Relaxed structures: Pbcn Mo2C(101) on Fdd2 Y3Ge5(010)

2 cells of Mo2C(101) on 2 of Y3Ge5(010), with [010] along [100]; the film is strained by −2.6% and −5.0% in the plane and +3.7% along its normal. The learned potential PET-MAD placed the film on the substrate, for up to three pairs of terminations. DFT then relaxed up to 6 Å on each side of the interface, with the rest of the substrate held and the rest of the film rigid, and the same atoms of each slab alone.

The interface (28 C, 30 Ge, 56 Mo and 18 Y atoms), relaxed in r2SCAN+rVV10:
132
Lattice="5.7444 0 0 0 13.6906 0 0 0 38.4" pbc="T T F"
Ge 0.195 5.75 6.899
Ge 3.067 12.596 6.899
Ge 2.785 1.303 7.029
Ge 5.658 8.149 7.029
Y 0.028 0.097 7.196
Y 2.9 6.943 7.196
Ge 4.243 4.589 8.313
Ge 1.371 11.434 8.313
Y 1.488 3.541 8.487
Y 4.361 10.387 8.487
Ge 4.549 2.187 8.745
Ge 1.677 9.032 8.745
Y 2.895 0.012 9.955
Ge 2.914 6.042 9.967
Y 0.023 6.857 9.955
Ge 0.042 12.887 9.967
Ge 1.068 2.108 11.008
Ge 3.94 8.953 11.008
Y 4.229 3.51 11.379
Ge 1.431 4.587 11.426
Y 1.357 10.356 11.379
Ge 4.303 11.432 11.426
Ge 2.867 1.181 12.738
Ge 5.739 8.026 12.738
Y 5.665 0.102 12.817
Y 2.793 6.947 12.817
Ge 5.398 5.548 13.133
Ge 2.526 12.394 13.133
Y 1.445 3.448 14.185
Y 4.324 10.296 14.209
Ge 4.263 2.614 14.304
Ge 1.401 9.438 14.297
Ge 3.041 5.629 15.477
Ge 0.168 12.492 15.484
Y 2.975 0.125 15.661
Ge 0.155 1.317 15.73
Y 0.072 6.987 15.704
Ge 3.007 8.131 15.744
Ge 1.482 4.336 17.095
Y 1.506 10.317 17.133
Ge 4.381 11.214 17.137
Y 4.345 3.479 17.195
Ge 2.709 1.425 18.329
Y 5.734 0.086 18.375
Ge 5.722 5.814 18.397
Y 2.863 6.834 18.399
Ge 2.748 12.653 18.355
Ge 5.688 8.39 18.484
Mo 4.409 11.371 19.992
Mo 1.418 4.501 20.077
C 2.867 9.935 20.076
C 2.921 3.155 20.198
Mo 4.356 4.604 20.235
Mo 1.46 11.39 20.154
C 4.378 13.356 20.323
C 4.31 6.581 20.361
Mo 4.303 1.673 20.602
Mo 1.533 1.702 20.703
Mo 4.288 8.538 20.679
Mo 1.434 8.581 20.685
Mo 2.801 6.476 21.822
Mo 2.882 13.305 21.826
Mo 5.693 13.207 21.922
Mo 5.664 6.366 21.972
C 0.004 1.554 22.113
C 1.446 4.978 22.117
C 1.493 11.827 22.125
C 5.739 8.425 22.159
Mo 2.847 3.501 22.412
Mo 5.705 3.583 22.398
Mo 2.893 10.358 22.366
Mo 5.711 10.456 22.447
Mo 1.438 1.45 23.655
Mo 4.346 1.384 23.661
Mo 4.327 8.237 23.687
Mo 1.442 8.316 23.668
C 4.3 3.424 23.93
C 2.835 6.835 23.92
C 4.291 10.278 23.935
C 2.85 13.678 23.9
Mo 1.46 5.35 24.234
Mo 4.359 5.468 24.196
Mo 1.457 12.195 24.238
Mo 4.354 12.312 24.207
Mo 5.704 3.227 25.474
Mo 2.861 3.298 25.455
Mo 2.861 10.143 25.455
Mo 5.704 10.072 25.474
C 1.455 1.836 25.746
C 5.737 5.256 25.745
C 1.455 8.681 25.746
C 5.737 12.101 25.745
Mo 2.861 0.377 26.029
Mo 5.704 0.442 26.008
Mo 2.861 7.222 26.029
Mo 5.704 7.287 26.008
Mo 4.349 5.059 27.28
Mo 1.437 5.153 27.265
Mo 4.349 11.905 27.28
Mo 1.437 11.998 27.265
C 4.288 0.244 27.541
C 4.288 7.089 27.541
C 2.843 3.691 27.569
C 2.843 10.536 27.569
Mo 1.428 2.236 27.824
Mo 4.317 2.275 27.807
Mo 1.428 9.081 27.824
Mo 4.317 9.121 27.807
Mo 5.685 0.064 29.098
Mo 2.869 0.173 29.097
Mo 5.685 6.909 29.098
Mo 2.869 7.018 29.097
C 5.714 2.097 29.332
C 5.714 8.942 29.332
C 1.466 5.519 29.351
C 1.466 12.364 29.351
Mo 5.704 4.117 29.575
Mo 5.704 10.962 29.575
Mo 2.862 4.042 29.684
Mo 2.862 10.887 29.684
Mo 1.525 1.877 30.683
Mo 1.525 8.722 30.683
Mo 4.249 2.002 30.812
Mo 4.249 8.847 30.812
C 4.372 3.972 31.248
C 4.372 10.818 31.248
Mo 1.419 6.038 31.291
Mo 4.426 5.952 31.283
Mo 4.426 12.798 31.283
Mo 1.419 12.883 31.291
C 2.923 0.546 31.495
C 2.923 7.391 31.495

The slab of Fdd2 Y3Ge5(010) alone (30 Ge and 18 Y atoms), relaxed in r2SCAN+rVV10:
48
Lattice="5.7444 0 0 0 13.6906 0 0 0 25.6" pbc="T T F"
Ge 0.195 5.75 6.944
Ge 3.067 12.596 6.944
Ge 2.785 1.303 7.074
Ge 5.658 8.149 7.074
Y 0.028 0.097 7.241
Y 2.9 6.943 7.241
Ge 4.243 4.589 8.359
Ge 1.371 11.434 8.359
Y 1.488 3.541 8.532
Y 4.361 10.387 8.532
Ge 4.549 2.187 8.79
Ge 1.677 9.032 8.79
Y 2.895 0.012 10.001
Ge 2.914 6.042 10.012
Y 0.023 6.857 10.001
Ge 0.042 12.887 10.012
Ge 1.068 2.108 11.053
Ge 3.94 8.953 11.053
Y 4.229 3.51 11.425
Y 1.357 10.356 11.425
Ge 1.431 4.587 11.472
Ge 4.303 11.432 11.472
Ge 2.867 1.181 12.783
Ge 5.739 8.026 12.783
Y 5.665 0.102 12.862
Y 2.793 6.947 12.862
Ge 5.398 5.548 13.179
Ge 2.526 12.394 13.179
Y 1.438 3.443 14.263
Y 4.31 10.288 14.263
Ge 4.259 2.581 14.364
Ge 1.387 9.426 14.364
Ge 3.012 5.665 15.559
Ge 0.14 12.511 15.559
Y 2.946 0.084 15.697
Y 0.074 6.93 15.697
Ge 0.164 1.317 15.815
Ge 3.037 8.162 15.815
Y 4.278 3.49 17.202
Ge 1.44 4.444 17.167
Y 1.406 10.335 17.202
Ge 4.312 11.289 17.166
Y 5.666 0.02 18.377
Y 2.794 6.866 18.377
Ge 2.77 1.284 18.62
Ge 5.596 5.741 18.62
Ge 5.643 8.129 18.62
Ge 2.724 12.586 18.62

The strained slab of Pbcn Mo2C(101) alone (28 C and 56 Mo atoms), relaxed in r2SCAN+rVV10:
84
Lattice="5.7444 0 0 0 13.6906 0 0 0 25.6" pbc="T T F"
C 2.974 3.103 7
C 2.974 9.948 7
Mo 1.391 4.371 7.263
Mo 4.407 4.589 7.323
C 4.407 6.576 7.282
Mo 1.391 11.216 7.263
Mo 4.408 11.434 7.323
C 4.407 13.421 7.282
Mo 4.34 1.667 7.7
Mo 4.34 8.513 7.701
Mo 1.629 1.746 7.934
Mo 1.629 8.591 7.934
Mo 2.88 6.441 8.862
Mo 2.88 13.287 8.862
Mo 5.736 6.374 8.971
Mo 5.736 13.219 8.971
C 0.009 1.553 9.208
C 1.497 4.969 9.182
C 0.009 8.399 9.208
C 1.498 11.814 9.182
Mo 2.908 3.485 9.402
Mo 2.908 10.33 9.402
Mo 5.721 3.59 9.47
Mo 5.721 10.435 9.47
Mo 1.465 1.427 10.724
Mo 4.352 1.391 10.732
Mo 4.352 8.237 10.732
Mo 1.465 8.272 10.724
C 4.314 3.432 10.991
C 2.88 6.816 10.961
C 4.314 10.277 10.991
C 2.88 13.661 10.961
Mo 1.48 5.349 11.289
Mo 4.394 5.467 11.274
Mo 1.48 12.194 11.289
Mo 4.394 12.312 11.274
Mo 5.731 3.22 12.531
Mo 2.888 3.291 12.512
Mo 2.888 10.137 12.512
Mo 5.731 10.066 12.531
C 1.483 1.829 12.803
C 0.02 5.249 12.802
C 1.483 8.675 12.803
C 0.02 12.095 12.802
Mo 2.889 0.37 13.087
Mo 5.732 0.436 13.066
Mo 2.889 7.216 13.087
Mo 5.732 7.281 13.066
Mo 1.464 5.146 14.322
Mo 4.377 5.053 14.337
Mo 4.377 11.898 14.337
Mo 1.464 11.992 14.322
C 4.316 0.238 14.598
C 2.87 3.684 14.627
C 4.316 7.083 14.598
C 2.87 10.53 14.627
Mo 1.456 2.23 14.882
Mo 4.345 2.269 14.864
Mo 1.456 9.075 14.882
Mo 4.345 9.114 14.864
Mo 5.713 0.057 16.155
Mo 2.897 0.166 16.154
Mo 5.713 6.903 16.155
Mo 2.897 7.012 16.154
C 5.742 2.091 16.39
C 1.494 5.513 16.408
C 5.742 8.936 16.39
C 1.494 12.358 16.408
Mo 5.732 4.11 16.632
Mo 5.732 10.956 16.632
Mo 2.89 4.036 16.741
Mo 2.89 10.881 16.741
Mo 1.553 1.871 17.74
Mo 1.553 8.716 17.74
Mo 4.277 1.995 17.869
Mo 4.277 8.841 17.869
C 4.4 3.966 18.306
Mo 4.454 5.946 18.34
Mo 1.446 6.032 18.348
C 4.4 10.811 18.306
Mo 4.454 12.791 18.34
Mo 1.446 12.877 18.348
C 2.951 0.539 18.553
C 2.951 7.385 18.553

The interface (28 C, 30 Ge, 56 Mo and 18 Y atoms), relaxed in r2SCAN+rVV10:
132
Lattice="5.7444 0 0 0 13.6906 0 0 0 38.4" pbc="T T F"
Ge 0.195 5.75 6.793
Ge 3.067 12.596 6.793
Ge 2.785 1.303 6.923
Ge 5.658 8.149 6.923
Y 0.028 0.097 7.09
Y 2.9 6.943 7.09
Ge 4.243 4.589 8.207
Ge 1.371 11.434 8.207
Y 1.488 3.541 8.381
Y 4.361 10.387 8.381
Ge 4.549 2.187 8.639
Ge 1.677 9.032 8.639
Y 2.895 0.012 9.849
Y 0.023 6.857 9.849
Ge 2.914 6.042 9.861
Ge 0.042 12.887 9.861
Ge 1.068 2.108 10.902
Ge 3.94 8.953 10.902
Y 4.229 3.51 11.273
Ge 1.431 4.587 11.32
Y 1.357 10.356 11.273
Ge 4.303 11.432 11.32
Ge 2.867 1.181 12.632
Ge 5.739 8.026 12.632
Y 5.665 0.102 12.711
Y 2.793 6.947 12.711
Ge 5.398 5.548 13.028
Ge 2.526 12.394 13.028
Y 1.446 3.439 14.097
Y 4.304 10.294 14.08
Ge 4.286 2.578 14.194
Ge 1.382 9.431 14.173
Ge 3.188 5.573 15.303
Ge 0.225 12.45 15.331
Y 2.971 0.088 15.569
Y 0.088 6.97 15.631
Ge 2.981 8.135 15.586
Ge 0.162 1.256 15.664
Ge 1.549 4.542 16.97
Y 1.446 10.375 17.048
Ge 4.231 11.201 16.95
Y 4.562 3.493 17.081
Ge 2.391 1.665 17.979
Ge 5.32 8.627 18.131
Y 2.813 6.886 18.166
Y 5.634 13.581 18.257
Ge 2.788 12.779 18.452
Ge 5.643 6.132 18.815
Mo 2.53 3.857 19.315
Mo 3.508 10.532 19.551
Mo 1.291 8.517 20.317
Mo 1.14 1.655 20.402
Mo 4.074 1.906 20.413
C 1.538 10.516 20.395
Mo 4.337 8.337 20.483
C 2.761 0.395 20.631
C 1.037 3.684 20.621
C 2.757 7.037 20.63
Mo 4.022 5.411 20.818
Mo 1.438 12.483 20.897
Mo 4.217 12.627 20.881
Mo 1.187 5.718 20.99
Mo 0.017 10.279 21.968
Mo 2.635 3.567 22.222
Mo 2.802 10.344 22.193
Mo 5.62 3.49 22.306
C 5.638 12.332 22.346
C 5.492 5.539 22.425
C 4.109 2.107 22.477
C 4.209 8.916 22.485
Mo 2.744 0.632 22.736
Mo 5.636 0.706 22.728
Mo 2.719 7.46 22.714
Mo 5.676 7.551 22.809
Mo 1.245 12.152 23.931
Mo 4.186 12.252 23.924
Mo 1.226 5.319 24.006
Mo 4.12 5.417 23.959
C 1.29 0.494 24.246
C 2.725 3.94 24.292
C 1.325 7.359 24.29
C 2.78 10.797 24.265
Mo 1.231 2.537 24.529
Mo 4.171 9.298 24.546
Mo 1.271 9.413 24.537
Mo 4.132 2.467 24.579
Mo 5.637 0.322 25.799
Mo 2.736 0.393 25.78
Mo 2.736 7.238 25.78
Mo 5.637 7.167 25.799
C 5.604 2.351 26.07
C 4.141 5.776 26.071
C 5.604 9.196 26.07
C 4.141 12.621 26.071
Mo 5.636 4.382 26.333
Mo 5.636 11.228 26.333
Mo 2.736 4.317 26.354
Mo 2.736 11.162 26.354
Mo 1.234 2.156 27.611
Mo 4.152 2.252 27.582
Mo 1.234 9.001 27.611
Mo 4.152 9.098 27.582
C 2.754 0.787 27.888
C 1.312 4.179 27.894
C 2.754 7.633 27.888
C 1.312 11.024 27.894
Mo 1.288 6.205 28.115
Mo 4.176 6.179 28.144
Mo 4.176 13.025 28.144
Mo 1.288 13.051 28.115
Mo 5.646 3.994 29.441
Mo 5.646 10.84 29.441
Mo 2.753 4.041 29.471
Mo 2.753 10.886 29.471
C 5.616 6.045 29.646
C 5.616 12.891 29.646
Mo 5.632 1.235 29.833
C 4.169 2.609 29.786
Mo 5.632 8.081 29.833
C 4.169 9.455 29.786
Mo 2.765 1.168 29.959
Mo 2.765 8.013 29.959
Mo 4.018 5.793 30.974
Mo 4.018 12.639 30.974
Mo 1.29 6.013 31.114
Mo 1.29 12.858 31.114
C 1.209 1.165 31.463
C 1.209 8.01 31.463
Mo 1.167 3.165 31.555
C 2.657 4.455 31.646
Mo 1.167 10.011 31.555
C 2.657 11.3 31.646

The strained slab of Pbcn Mo2C(101) alone (28 C and 56 Mo atoms), relaxed in r2SCAN+rVV10:
84
Lattice="5.7444 0 0 0 13.6906 0 0 0 25.6" pbc="T T F"
Mo 3.154 3.772 6.802
Mo 3.154 10.617 6.802
C 2.709 0.221 7.454
C 2.709 7.066 7.454
Mo 4.171 1.621 7.62
C 1.283 3.698 7.602
Mo 4.171 8.466 7.62
C 1.283 10.543 7.602
Mo 1.194 1.614 7.661
Mo 1.194 8.46 7.661
Mo 1.338 5.677 8.217
Mo 1.338 12.522 8.217
Mo 4.022 5.639 8.258
Mo 4.022 12.485 8.258
Mo 2.732 3.492 9.34
Mo 5.68 3.461 9.273
Mo 2.732 10.337 9.34
Mo 5.68 10.306 9.273
C 4.174 2.062 9.636
C 5.585 5.501 9.627
C 4.174 8.907 9.636
C 5.585 12.347 9.627
Mo 2.764 0.576 9.919
Mo 5.686 0.725 9.892
Mo 2.764 7.421 9.919
Mo 5.686 7.57 9.892
Mo 1.265 5.319 11.137
Mo 4.175 5.388 11.135
Mo 1.265 12.165 11.137
Mo 4.175 12.233 11.135
C 1.316 0.509 11.437
C 2.756 3.931 11.448
C 1.316 7.354 11.437
C 2.756 10.776 11.448
Mo 4.158 2.462 11.721
Mo 1.243 2.554 11.703
Mo 4.158 9.307 11.721
Mo 1.243 9.399 11.703
Mo 5.645 0.311 12.974
Mo 2.743 0.382 12.955
Mo 2.743 7.227 12.955
Mo 5.645 7.156 12.974
C 5.612 2.34 13.245
C 4.149 5.765 13.246
C 5.612 9.185 13.245
C 4.149 12.611 13.246
Mo 2.743 4.306 13.529
Mo 5.644 4.372 13.508
Mo 2.743 11.152 13.529
Mo 5.644 11.217 13.508
Mo 1.242 2.145 14.786
Mo 4.16 2.242 14.757
Mo 1.242 8.99 14.786
Mo 4.16 9.087 14.757
C 2.762 0.777 15.062
C 1.32 4.168 15.069
C 2.762 7.622 15.062
C 1.32 11.013 15.069
Mo 1.296 6.195 15.29
Mo 4.184 6.169 15.319
Mo 1.296 13.04 15.29
Mo 4.184 13.014 15.319
Mo 2.761 4.03 16.646
Mo 5.654 3.984 16.616
Mo 5.654 10.829 16.616
Mo 2.761 10.876 16.646
C 5.624 6.035 16.821
C 5.624 12.88 16.821
Mo 5.639 1.225 17.008
C 4.177 2.599 16.96
Mo 5.639 8.07 17.008
C 4.177 9.444 16.96
Mo 2.772 1.157 17.133
Mo 2.772 8.002 17.133
Mo 4.026 5.782 18.149
Mo 4.026 12.628 18.149
Mo 1.297 6.002 18.289
Mo 1.297 12.847 18.289
C 1.217 1.154 18.638
C 1.217 8 18.638
Mo 1.174 3.155 18.73
Mo 1.174 10 18.73
C 2.664 4.444 18.821
C 2.664 11.29 18.821

The interface (28 C, 30 Ge, 56 Mo and 18 Y atoms), relaxed in r2SCAN+rVV10:
132
Lattice="5.7444 0 0 0 13.6906 0 0 0 38.4" pbc="T T F"
Ge 0.195 5.75 6.88
Ge 3.067 12.596 6.88
Ge 2.785 1.303 7.009
Ge 5.658 8.149 7.009
Y 0.028 0.097 7.176
Y 2.9 6.943 7.176
Ge 4.243 4.589 8.294
Ge 1.371 11.434 8.294
Y 1.488 3.541 8.467
Y 4.361 10.387 8.467
Ge 4.549 2.187 8.726
Ge 1.677 9.032 8.726
Y 2.895 0.012 9.936
Ge 2.914 6.042 9.947
Y 0.023 6.857 9.936
Ge 0.042 12.887 9.947
Ge 1.068 2.108 10.988
Ge 3.94 8.953 10.988
Y 4.229 3.51 11.36
Ge 1.431 4.587 11.407
Y 1.357 10.356 11.36
Ge 4.303 11.432 11.407
Ge 2.867 1.181 12.719
Ge 5.739 8.026 12.719
Y 5.665 0.102 12.798
Y 2.793 6.947 12.798
Ge 5.398 5.548 13.114
Ge 2.526 12.394 13.114
Ge 4.321 2.633 14.236
Y 1.437 3.412 14.238
Ge 1.492 9.442 14.228
Y 4.363 10.294 14.254
Ge 0.49 12.29 15.23
Ge 3.327 5.527 15.268
Y 2.897 0.072 15.662
Y 0.171 6.989 15.715
Ge 3.036 8.008 15.693
Ge 5.614 1.082 15.806
Ge 1.509 4.707 17.018
Y 4.365 3.558 17.069
Y 1.779 10.236 17.052
Ge 1.562 2.237 17.244
Ge 4.487 11.707 17.153
Ge 4.797 9.326 17.464
Y 3.074 7.138 18.529
Ge 2.241 12.632 18.462
Ge 5.481 5.799 18.552
Y 4.357 0.73 18.958
Mo 0.412 8.268 19.331
C 2.189 9.303 19.422
C 2.844 2.654 19.509
Mo 1.335 1.294 19.649
C 0.739 13.005 19.746
Mo 3.778 10.676 19.826
Mo 1.234 4.091 19.896
C 1.237 6.39 19.858
Mo 0.959 10.914 20.036
Mo 4.042 4.115 20.124
Mo 2.549 12.943 21.181
Mo 2.616 5.998 21.307
Mo 5.472 6.253 21.272
C 3.876 7.559 21.375
C 5.215 10.95 21.436
C 4.008 0.714 21.451
C 5.571 4.165 21.48
Mo 5.464 12.981 21.463
Mo 2.444 9.009 21.556
Mo 5.529 2.13 21.707
Mo 2.662 2.205 21.745
Mo 5.329 8.953 21.785
Mo 4.058 4.255 23.022
Mo 3.899 11.052 23.006
Mo 1.061 11.16 22.992
Mo 1.106 4.328 23.072
C 1.113 9.122 23.23
C 1.156 2.281 23.253
C 2.551 12.566 23.291
C 2.597 5.728 23.359
Mo 1.077 0.259 23.592
Mo 3.958 0.354 23.574
Mo 1.04 7.11 23.556
Mo 3.947 7.215 23.582
Mo 2.578 2.405 24.813
Mo 5.475 2.505 24.813
Mo 2.532 9.255 24.805
Mo 5.465 9.345 24.827
C 5.42 0.46 25.11
C 3.957 3.88 25.111
C 5.42 7.306 25.11
C 3.957 10.726 25.111
Mo 2.551 5.339 25.394
Mo 5.452 5.274 25.373
Mo 5.452 12.119 25.373
Mo 2.551 12.184 25.394
Mo 1.069 0.648 26.645
Mo 3.971 0.571 26.619
Mo 3.971 7.417 26.619
Mo 1.069 7.493 26.645
C 2.568 2.038 26.903
C 1.13 5.463 26.91
C 2.568 8.883 26.903
C 1.13 12.308 26.91
Mo 1.081 3.433 27.193
Mo 3.974 3.493 27.211
Mo 1.081 10.278 27.193
Mo 3.974 10.338 27.211
Mo 2.557 5.556 28.461
Mo 5.489 5.648 28.45
Mo 2.557 12.402 28.461
Mo 5.489 12.493 28.45
C 3.978 0.188 28.698
C 5.401 3.604 28.726
C 3.978 7.033 28.698
C 5.401 10.449 28.726
Mo 2.507 1.603 28.999
Mo 5.501 1.572 29.007
Mo 2.507 8.448 28.999
Mo 5.501 8.417 29.007
Mo 1.139 3.792 30.154
Mo 3.893 3.754 30.177
Mo 1.139 10.637 30.154
Mo 3.893 10.6 30.177
C 1.006 1.801 30.7
Mo 0.988 6.582 30.687
Mo 3.947 6.651 30.713
C 1.006 8.647 30.7
Mo 0.988 13.427 30.687
Mo 3.947 13.496 30.713
C 2.542 5.208 30.752
C 2.542 12.054 30.752
Mo 2.804 1.912 31.564
Mo 2.804 8.757 31.564

The strained slab of Pbcn Mo2C(101) alone (28 C and 56 Mo atoms), relaxed in r2SCAN+rVV10:
84
Lattice="5.7444 0 0 0 13.6906 0 0 0 25.6" pbc="T T F"
C 2.52 2.598 6.721
C 2.52 9.443 6.721
Mo 1.094 1.241 6.924
Mo 1.094 8.087 6.923
C 1.11 6.068 6.957
C 1.11 12.913 6.957
Mo 1.114 4.082 7.325
Mo 1.114 10.927 7.325
Mo 3.873 3.894 7.468
Mo 3.873 10.74 7.468
Mo 2.616 6.12 8.478
Mo 2.616 12.966 8.478
Mo 5.486 6.173 8.561
Mo 5.486 13.018 8.561
C 4.006 0.706 8.677
C 4.006 7.551 8.677
C 5.463 4.121 8.78
C 5.463 10.966 8.78
Mo 2.583 2.144 8.9
Mo 2.583 8.989 8.9
Mo 5.473 2.068 8.99
Mo 5.473 8.913 8.99
Mo 1.128 4.288 10.291
Mo 4.036 4.257 10.293
Mo 1.128 11.133 10.291
Mo 4.036 11.103 10.293
C 1.156 2.244 10.507
C 2.611 5.712 10.541
C 1.156 9.089 10.507
C 2.611 12.557 10.541
Mo 1.076 0.22 10.806
Mo 3.995 0.338 10.846
Mo 1.076 7.065 10.806
Mo 3.995 7.184 10.846
Mo 2.598 2.39 12.056
Mo 5.522 2.482 12.104
Mo 2.598 9.236 12.056
Mo 5.522 9.327 12.104
C 5.461 0.442 12.364
C 3.998 3.862 12.366
C 5.461 7.287 12.364
C 3.998 10.707 12.366
Mo 2.593 5.321 12.649
Mo 5.494 5.255 12.628
Mo 5.494 12.101 12.628
Mo 2.593 12.166 12.649
Mo 1.11 0.629 13.9
Mo 4.012 0.552 13.874
Mo 4.012 7.398 13.874
Mo 1.11 7.475 13.9
C 2.609 2.019 14.158
C 1.171 5.444 14.165
C 2.609 8.864 14.158
C 1.171 12.289 14.165
Mo 1.122 3.414 14.448
Mo 1.122 10.26 14.448
Mo 4.015 3.474 14.465
Mo 4.015 10.319 14.465
Mo 2.598 5.538 15.716
Mo 5.53 5.629 15.705
Mo 2.598 12.383 15.716
Mo 5.53 12.474 15.705
C 4.019 0.169 15.953
C 5.443 3.585 15.981
C 4.019 7.015 15.953
C 5.443 10.43 15.981
Mo 2.548 1.584 16.253
Mo 5.542 1.553 16.261
Mo 2.548 8.43 16.253
Mo 5.542 8.399 16.261
Mo 3.934 3.736 17.431
Mo 1.181 3.773 17.409
Mo 1.181 10.618 17.409
Mo 3.934 10.581 17.431
Mo 1.029 6.563 17.941
Mo 1.029 13.409 17.941
C 1.048 1.783 17.954
C 2.583 5.19 18.007
Mo 3.989 6.632 17.968
C 1.048 8.628 17.954
C 2.583 12.035 18.007
Mo 3.989 13.478 17.968
Mo 2.846 1.893 18.819
Mo 2.846 8.738 18.819
